Relaxed structures from a DFT study of the reaction SiH2Cl2(g) → SiHCl2* + H* (dissociative adsorption) at the two atoms of one dimer (bare Si and bare Si) on clean Si(001)-2×1, with one P atom just under the site

They can include metastable forms and reference structures, such as a clean host or a free molecule. Learned potentials proposed many of the starting structures, and made any amorphous part.

A slab (Cl2H34PSi112, net moment 1 μB), relaxed in r2SCAN+rVV10 with the first 64 atoms held:
149
Lattice="15.3748 0 0 0 15.3748 0 0 0 25" pbc="T T F"
H 1.922 0.789 6
H 5.766 0.789 6
H 9.609 0.789 6
H 13.453 0.789 6
H 1.922 3.055 6
H 5.766 3.055 6
H 9.609 3.055 6
H 13.453 3.055 6
H 1.922 4.633 6
H 5.766 4.633 6
H 9.609 4.633 6
H 13.453 4.633 6
H 1.922 6.899 6
H 5.766 6.899 6
H 9.609 6.899 6
H 13.453 6.899 6
H 1.922 8.476 6
H 5.766 8.476 6
H 9.609 8.476 6
H 13.453 8.476 6
H 1.922 10.742 6
H 5.766 10.742 6
H 9.609 10.742 6
H 13.453 10.742 6
H 1.922 12.32 6
H 5.766 12.32 6
H 9.609 12.32 6
H 13.453 12.32 6
H 1.922 14.586 6
H 5.766 14.586 6
H 9.609 14.586 6
H 13.453 14.586 6
Si 1.922 1.922 6.968
Si 5.766 1.922 6.968
Si 9.609 1.922 6.968
Si 13.453 1.922 6.968
Si 1.922 5.766 6.968
Si 5.766 5.766 6.968
Si 9.609 5.766 6.968
Si 13.453 5.766 6.968
Si 1.922 9.609 6.968
Si 5.766 9.609 6.968
Si 9.609 9.609 6.968
Si 13.453 9.609 6.968
Si 1.922 13.453 6.968
Si 5.766 13.453 6.968
Si 9.609 13.453 6.968
Si 13.453 13.453 6.968
Si 0 1.922 8.327
Si 3.844 1.922 8.327
Si 7.687 1.922 8.327
Si 11.531 1.922 8.327
Si 0 5.766 8.327
Si 3.844 5.766 8.327
Si 7.687 5.766 8.327
Si 11.531 5.766 8.327
Si 0 9.609 8.327
Si 3.844 9.609 8.327
Si 7.687 9.609 8.327
Si 11.531 9.609 8.327
Si 0 13.453 8.327
Si 3.844 13.453 8.327
Si 7.687 13.453 8.327
Si 11.531 13.453 8.327
Si 3.907 -0.001 9.681
Si 7.676 -0.001 9.687
Si 11.583 0.001 9.693
Si 15.352 0 9.689
Si 3.866 3.847 9.686
Si 7.641 3.842 9.678
Si 11.559 3.842 9.682
Si 15.318 3.844 9.682
Si 3.899 7.688 9.675
Si 7.669 7.691 9.669
Si 11.59 7.687 9.684
Si 15.356 7.687 9.685
Si 3.856 11.532 9.687
Si 7.626 11.53 9.684
Si 11.54 11.529 9.691
Si 15.305 11.531 9.684
Si 1.952 0.001 10.938
Si 1.899 3.845 10.943
Si 9.594 3.806 10.94
Si 1.952 7.691 10.941
Si 9.622 7.696 10.935
Si 1.885 11.534 10.942
Si 9.573 11.524 10.957
Si 9.631 15.369 10.968
Si 5.796 -0.001 11.135
Si 5.758 3.829 11.132
Si 13.433 3.835 11.141
Si 5.795 7.712 11.116
Si 13.48 7.687 11.141
Si 5.736 11.54 11.139
Si 13.419 11.53 11.146
Si 13.475 0.001 11.152
Si 9.676 5.748 12.203
Si 1.928 1.921 12.267
Si 9.62 1.912 12.302
Si 1.953 5.77 12.267
Si 1.914 9.611 12.269
Si 9.59 9.599 12.281
Si 9.598 13.442 12.283
Si 1.92 13.457 12.269
Si 5.776 1.915 12.547
Si 5.79 5.784 12.497
Si 13.458 5.759 12.536
Si 5.75 9.615 12.542
Si 13.448 1.924 12.565
Si 13.438 9.606 12.552
Si 13.445 13.45 12.558
Si 5.77 13.458 12.551
P 7.866 5.729 13.619
Si 3.749 1.81 13.793
Si 11.418 1.845 13.818
Si 0.115 2.028 13.801
Si 7.789 2.067 13.804
Si 0.12 5.652 13.793
Si 11.421 5.843 13.777
Si 3.78 5.878 13.816
Si 3.731 9.506 13.801
Si 11.403 9.49 13.799
Si 0.096 9.719 13.805
Si 7.765 9.715 13.801
Si 0.105 13.349 13.807
Si 7.79 13.363 13.813
Si 11.415 13.546 13.811
Si 3.741 13.567 13.797
Si 1.003 0 14.536
Si 8.662 0.034 14.539
Si 2.885 3.842 14.532
Si 0.983 7.686 14.523
Si 8.662 7.683 14.538
Si 2.861 11.539 14.534
Si 10.523 11.519 14.522
Si 10.629 3.859 14.689
Si 10.879 0.003 15.228
Si 8.292 3.983 15.186
Si 3.229 0.003 15.263
Si 0.66 3.844 15.254
Si 10.912 7.648 15.252
Si 3.205 7.694 15.258
Si 0.64 11.532 15.259
Si 8.307 11.526 15.259
H 8.015 7.053 16.224
H 5.748 6.126 16.461
Si 6.805 6.891 17.142
Cl 6.2 8.8 17.482
Cl 7.425 6.017 18.853

A slab (Cl2H34PSi112, net moment 1 μB), relaxed in r2SCAN+rVV10 with the first 64 atoms held:
149
Lattice="15.3748 0 0 0 15.3748 0 0 0 25" pbc="T T F"
H 1.922 0.789 6
H 5.766 0.789 6
H 9.609 0.789 6
H 13.453 0.789 6
H 1.922 3.055 6
H 5.766 3.055 6
H 9.609 3.055 6
H 13.453 3.055 6
H 1.922 4.633 6
H 5.766 4.633 6
H 9.609 4.633 6
H 13.453 4.633 6
H 1.922 6.899 6
H 5.766 6.899 6
H 9.609 6.899 6
H 13.453 6.899 6
H 1.922 8.476 6
H 5.766 8.476 6
H 9.609 8.476 6
H 13.453 8.476 6
H 1.922 10.742 6
H 5.766 10.742 6
H 9.609 10.742 6
H 13.453 10.742 6
H 1.922 12.32 6
H 5.766 12.32 6
H 9.609 12.32 6
H 13.453 12.32 6
H 1.922 14.586 6
H 5.766 14.586 6
H 9.609 14.586 6
H 13.453 14.586 6
Si 1.922 1.922 6.968
Si 5.766 1.922 6.968
Si 9.609 1.922 6.968
Si 13.453 1.922 6.968
Si 1.922 5.766 6.968
Si 5.766 5.766 6.968
Si 9.609 5.766 6.968
Si 13.453 5.766 6.968
Si 1.922 9.609 6.968
Si 5.766 9.609 6.968
Si 9.609 9.609 6.968
Si 13.453 9.609 6.968
Si 1.922 13.453 6.968
Si 5.766 13.453 6.968
Si 9.609 13.453 6.968
Si 13.453 13.453 6.968
Si 0 1.922 8.327
Si 3.844 1.922 8.327
Si 7.687 1.922 8.327
Si 11.531 1.922 8.327
Si 0 5.766 8.327
Si 3.844 5.766 8.327
Si 7.687 5.766 8.327
Si 11.531 5.766 8.327
Si 0 9.609 8.327
Si 3.844 9.609 8.327
Si 7.687 9.609 8.327
Si 11.531 9.609 8.327
Si 0 13.453 8.327
Si 3.844 13.453 8.327
Si 7.687 13.453 8.327
Si 11.531 13.453 8.327
Si 3.905 -0.001 9.682
Si 7.674 -0.001 9.688
Si 11.582 0 9.692
Si 15.353 0 9.687
Si 3.865 3.847 9.686
Si 7.641 3.842 9.678
Si 11.562 3.842 9.68
Si 15.32 3.845 9.683
Si 3.9 7.687 9.675
Si 7.67 7.691 9.671
Si 11.59 7.687 9.684
Si 15.358 7.687 9.684
Si 3.855 11.532 9.686
Si 7.628 11.531 9.687
Si 11.539 11.528 9.691
Si 15.303 11.53 9.684
Si 1.95 0.001 10.94
Si 1.901 3.847 10.947
Si 9.597 3.805 10.937
Si 1.954 7.69 10.941
Si 9.625 7.699 10.937
Si 1.884 11.535 10.94
Si 9.575 11.525 10.961
Si 9.63 15.366 10.967
Si 5.793 -0.002 11.137
Si 13.475 -0.001 11.147
Si 5.756 3.827 11.132
Si 13.435 3.839 11.14
Si 5.795 7.712 11.117
Si 13.48 7.688 11.139
Si 5.734 11.544 11.138
Si 13.416 11.526 11.147
Si 9.681 5.746 12.197
Si 1.926 1.922 12.268
Si 9.618 1.911 12.298
Si 1.963 5.772 12.272
Si 1.913 9.612 12.265
Si 9.596 9.6 12.286
Si 9.598 13.443 12.286
Si 1.916 13.456 12.27
Si 5.787 5.781 12.494
Si 13.466 5.765 12.537
Si 5.746 9.62 12.538
Si 5.77 1.914 12.55
Si 13.451 1.924 12.556
Si 13.435 9.6 12.558
Si 13.443 13.448 12.552
Si 5.766 13.46 12.558
P 7.867 5.72 13.602
Si 3.742 1.812 13.798
Si 11.424 1.832 13.81
Si 0.11 2.031 13.8
Si 7.789 2.057 13.8
Si 0.129 5.661 13.797
Si 3.787 5.881 13.829
Si 11.428 5.852 13.779
Si 3.727 9.511 13.797
Si 11.402 9.487 13.815
Si 0.099 9.711 13.804
Si 7.762 9.723 13.792
Si 0.097 13.345 13.803
Si 7.79 13.367 13.816
Si 11.417 13.544 13.807
Si 3.733 13.567 13.803
Si 8.675 0.031 14.539
Si 2.881 3.847 14.537
Si 1.003 7.689 14.536
Si 8.633 7.68 14.52
Si 2.845 11.54 14.536
Si 10.531 11.52 14.528
Si 0.984 15.373 14.536
Si 10.607 3.854 14.613
Si 10.895 0 15.235
Si 8.295 3.979 15.169
Si 3.209 0.004 15.262
Si 0.654 3.848 15.254
Si 10.874 7.642 15.258
Si 3.232 7.703 15.272
Si 0.621 11.528 15.26
Si 8.311 11.528 15.256
H 7.658 7.067 16.036
Si 7.683 6.859 17.55
Cl 5.939 5.958 18.05
H 8.859 6.087 17.967
Cl 7.761 8.749 18.282

A slab (Cl2H34PSi112, net moment 1 μB), relaxed in r2SCAN+rVV10 with the first 64 atoms held:
149
Lattice="15.3748 0 0 0 15.3748 0 0 0 25" pbc="T T F"
H 1.922 0.789 6
H 5.766 0.789 6
H 9.609 0.789 6
H 13.453 0.789 6
H 1.922 3.055 6
H 5.766 3.055 6
H 9.609 3.055 6
H 13.453 3.055 6
H 1.922 4.633 6
H 5.766 4.633 6
H 9.609 4.633 6
H 13.453 4.633 6
H 1.922 6.899 6
H 5.766 6.899 6
H 9.609 6.899 6
H 13.453 6.899 6
H 1.922 8.476 6
H 5.766 8.476 6
H 9.609 8.476 6
H 13.453 8.476 6
H 1.922 10.742 6
H 5.766 10.742 6
H 9.609 10.742 6
H 13.453 10.742 6
H 1.922 12.32 6
H 5.766 12.32 6
H 9.609 12.32 6
H 13.453 12.32 6
H 1.922 14.586 6
H 5.766 14.586 6
H 9.609 14.586 6
H 13.453 14.586 6
Si 1.922 1.922 6.968
Si 5.766 1.922 6.968
Si 9.609 1.922 6.968
Si 13.453 1.922 6.968
Si 1.922 5.766 6.968
Si 5.766 5.766 6.968
Si 9.609 5.766 6.968
Si 13.453 5.766 6.968
Si 1.922 9.609 6.968
Si 5.766 9.609 6.968
Si 9.609 9.609 6.968
Si 13.453 9.609 6.968
Si 1.922 13.453 6.968
Si 5.766 13.453 6.968
Si 9.609 13.453 6.968
Si 13.453 13.453 6.968
Si 0 1.922 8.327
Si 3.844 1.922 8.327
Si 7.687 1.922 8.327
Si 11.531 1.922 8.327
Si 0 5.766 8.327
Si 3.844 5.766 8.327
Si 7.687 5.766 8.327
Si 11.531 5.766 8.327
Si 0 9.609 8.327
Si 3.844 9.609 8.327
Si 7.687 9.609 8.327
Si 11.531 9.609 8.327
Si 0 13.453 8.327
Si 3.844 13.453 8.327
Si 7.687 13.453 8.327
Si 11.531 13.453 8.327
Si 3.906 -0.001 9.681
Si 7.676 -0.001 9.688
Si 11.584 0 9.692
Si 15.353 0 9.688
Si 3.865 3.847 9.686
Si 7.64 3.842 9.678
Si 11.556 3.844 9.685
Si 15.317 3.844 9.682
Si 3.899 7.686 9.676
Si 7.67 7.69 9.671
Si 11.589 7.685 9.685
Si 15.358 7.687 9.684
Si 3.855 11.533 9.685
Si 7.629 11.531 9.685
Si 11.544 11.53 9.687
Si 15.306 11.53 9.683
Si 1.951 0 10.939
Si 1.899 3.845 10.944
Si 9.589 3.81 10.946
Si 1.953 7.689 10.943
Si 9.622 7.696 10.939
Si 1.886 11.533 10.941
Si 9.581 11.534 10.953
Si 9.633 15.366 10.966
Si 13.476 0 11.148
Si 5.756 3.83 11.134
Si 13.432 3.836 11.14
Si 5.795 7.711 11.119
Si 13.48 7.686 11.139
Si 5.734 11.543 11.135
Si 13.42 11.529 11.145
Si 5.794 15.372 11.135
Si 9.659 5.751 12.22
Si 1.927 1.921 12.268
Si 9.616 1.908 12.296
Si 1.956 5.768 12.269
Si 1.916 9.611 12.268
Si 9.605 9.61 12.266
Si 9.599 13.445 12.289
Si 1.918 13.455 12.269
Si 5.771 1.913 12.545
Si 5.785 5.782 12.503
Si 13.463 5.761 12.536
Si 5.747 9.62 12.535
Si 13.451 1.923 12.559
Si 13.44 9.603 12.551
Si 13.444 13.449 12.554
Si 5.767 13.459 12.553
P 7.851 5.725 13.653
Si 3.745 1.809 13.797
Si 11.424 1.825 13.811
Si 0.111 2.028 13.8
Si 7.788 2.054 13.795
Si 0.124 5.653 13.796
Si 11.425 5.848 13.779
Si 3.778 5.874 13.824
Si 3.731 9.507 13.801
Si 11.406 9.494 13.799
Si 0.098 9.713 13.803
Si 7.776 9.734 13.764
Si 0.1 13.346 13.803
Si 7.789 13.365 13.815
Si 11.419 13.549 13.81
Si 3.737 13.563 13.8
Si 8.665 0.031 14.538
Si 2.879 3.839 14.539
Si 0.993 7.685 14.527
Si 8.653 7.701 14.498
Si 2.851 11.537 14.535
Si 10.534 11.524 14.521
Si 0.994 15.372 14.533
Si 10.58 3.847 14.583
Si 10.885 0 15.242
Si 8.284 3.952 15.2
Si 10.888 7.652 15.247
Si 3.218 0 15.262
Si 0.652 3.843 15.258
Si 3.216 7.694 15.262
Si 0.627 11.529 15.257
Si 8.313 11.525 15.254
H 7.692 7.374 16.147
Si 7.767 7.998 17.54
H 8.828 9.011 17.568
Cl 5.948 8.831 17.851
Cl 8.151 6.484 18.823
